Relaxed structures from a DFT study of a vacancy of O next to a vacancy of Zn in InGaZnO4 (P2/m)

They can include metastable forms and reference structures, such as a clean host or a free molecule. Learned potentials proposed many of the starting structures, and made any amorphous part.

A periodic cell (Ga24In24O95Zn23), relaxed in HSEsol:
166
Lattice="-9.4319 3.2695 -8.5301 -1.9852 -9.8084 8.5301 -7.6937 6.5389 8.5301" pbc="T T T"
O -11.346 4.854 -5.423
O -8.587 3.287 -5.283
In -10.413 -0.024 -4.275
In -7.578 1.629 -4.331
In -10.417 3.284 -4.173
O -6.608 -0.009 -3.297
O -9.476 -1.646 -3.166
O -9.474 1.621 -3.157
O -12.326 3.292 -3.246
Zn -12.349 0.002 -1.302
Zn -6.736 0.027 -1.345
Zn -12.351 3.277 -1.267
Zn -6.661 3.284 -1.315
Zn -12.344 6.525 -1.31
Ga -9.503 -1.626 -1.24
Ga -9.496 1.641 -1.217
Ga -3.809 1.656 -1.221
Ga -9.483 4.914 -1.201
Ga -15.159 8.134 -1.221
O -10.388 3.278 -1.057
O -10.394 -3.267 -1.024
O -10.396 0.005 -1.044
O -4.782 0.038 -1.001
O -7.673 -1.63 -0.917
O -13.359 1.632 -0.932
O -7.668 1.656 -0.911
O -13.348 4.902 -0.885
O -3.584 -1.624 0.654
O -1.064 -0.089 0.812
O -9.477 -4.885 0.925
O -9.493 -1.616 0.917
O -9.482 1.641 0.91
O -3.776 1.636 0.89
O -9.47 4.892 0.926
O -12.448 -3.282 1.018
O -6.755 -3.253 1.04
O -12.437 -0.005 1.029
O -6.745 -0.005 1.03
O -12.431 3.255 1.032
O -6.741 3.272 1.019
O -15.157 4.87 1.012
O -15.158 8.197 0.969
Zn -16.215 6.527 1.145
O -12.421 6.533 1.07
Ga -7.64 -4.903 1.232
Ga -13.352 -1.638 1.217
Ga -7.664 -1.627 1.231
Ga -13.345 1.627 1.229
Ga -7.647 1.64 1.242
Ga -13.334 4.9 1.227
Zn -10.459 -6.541 1.29
Zn -10.487 -3.254 1.304
Zn -4.79 -3.27 1.278
Zn -10.484 0.017 1.344
Zn -4.781 -0.001 1.264
Zn -10.48 3.266 1.344
Ga -1.879 -1.663 1.403
O -13.347 -1.642 3.145
O -7.643 -4.9 3.158
O -4.804 -3.215 3.238
O -7.653 -1.635 3.154
O -1.961 -1.588 3.226
O -4.786 -0.045 3.217
O -13.354 1.624 3.155
O -7.634 1.625 3.152
O -13.295 4.897 3.183
O -7.62 4.932 3.159
O -16.244 6.544 3.219
O -13.327 8.174 3.164
O -10.524 -3.256 3.269
O -10.512 0.033 3.307
O -16.227 3.244 3.272
O -10.55 3.274 3.3
O -4.831 3.26 3.274
O -10.497 6.498 3.325
In -3.836 -4.902 4.199
In -6.7 0.002 4.236
In -3.847 1.623 4.229
In -15.265 4.908 4.194
In -6.704 -6.536 4.273
In -9.558 -4.898 4.255
In -12.407 -3.27 4.253
In -6.702 -3.262 4.257
In -15.261 -1.644 4.258
In -9.557 -1.622 4.289
In -3.866 -1.632 4.349
In -12.405 -0.002 4.274
In -15.263 1.626 4.265
In -12.411 3.248 4.271
In -6.716 3.262 4.338
In -9.511 4.865 4.304
In -12.401 6.54 4.265
In -9.537 1.664 4.37
O -8.609 -6.55 5.24
O -14.286 -3.293 5.241
O -14.298 3.285 5.25
O -2.877 -6.537 5.252
O -8.587 -3.273 5.261
O -2.877 -3.287 5.255
O -14.295 -0.007 5.262
O -8.565 -0.014 5.274
O -8.574 3.284 5.253
O -5.765 -8.189 5.398
O -11.461 -4.884 5.385
O -5.743 -4.891 5.357
O -11.473 -1.638 5.386
O -5.773 -1.628 5.383
O -17.182 1.638 5.381
O -11.5 1.638 5.407
O -5.725 1.595 5.358
O -11.408 4.907 5.509
Zn -2.917 -6.498 7.209
Zn -8.631 -3.253 7.232
Zn -14.329 -0.014 7.231
Zn -8.623 0.054 7.237
Zn -14.416 3.258 7.201
Ga -5.765 -4.891 7.291
Ga -11.464 -1.637 7.322
Ga -5.768 -1.625 7.324
Ga -11.474 1.605 7.327
Ga -5.754 1.643 7.289
Ga -17.157 1.652 7.302
Ga -11.759 4.887 7.308
O -6.682 -6.518 7.48
O -12.375 -3.27 7.512
O -6.667 -3.266 7.496
O -18.011 0 7.527
O -12.393 -0.023 7.53
O -6.655 0.011 7.526
O -12.479 3.218 7.548
O -3.948 -8.142 7.609
O -9.636 -4.893 7.615
O -3.935 -4.895 7.622
O -15.308 -1.644 7.635
O -9.632 -1.625 7.625
O -15.342 1.62 7.624
O -6.527 3.258 7.573
O -9.708 1.551 7.693
O -5.755 -4.914 9.445
O -5.74 -1.652 9.44
O -11.457 -1.651 9.473
O -11.504 1.646 9.511
O -8.714 -3.267 9.555
O -14.43 0.008 9.578
O -8.709 -0.015 9.625
Ga -9.626 1.654 9.64
O -8.749 3.315 9.597
Ga -3.925 -8.184 9.724
Zn -6.78 -6.529 9.843
Ga -9.618 -4.897 9.768
Zn -6.761 -3.275 9.832
Ga -15.317 -1.639 9.754
Ga -9.62 -1.633 9.756
Zn -12.47 -0.012 9.835
Zn -6.757 -0.011 9.822
Zn -12.457 -3.281 9.868
O -9.645 -1.672 11.71
O -9.628 1.642 11.655
O -6.792 -3.274 11.798
O -12.515 -0.026 11.813
In -8.693 0.001 12.75
In -8.675 -3.279 12.809
In -11.538 -1.649 12.821
O -7.714 -4.892 13.913
O -10.577 -3.294 13.891
Zn -10.47 -3.091 15.783
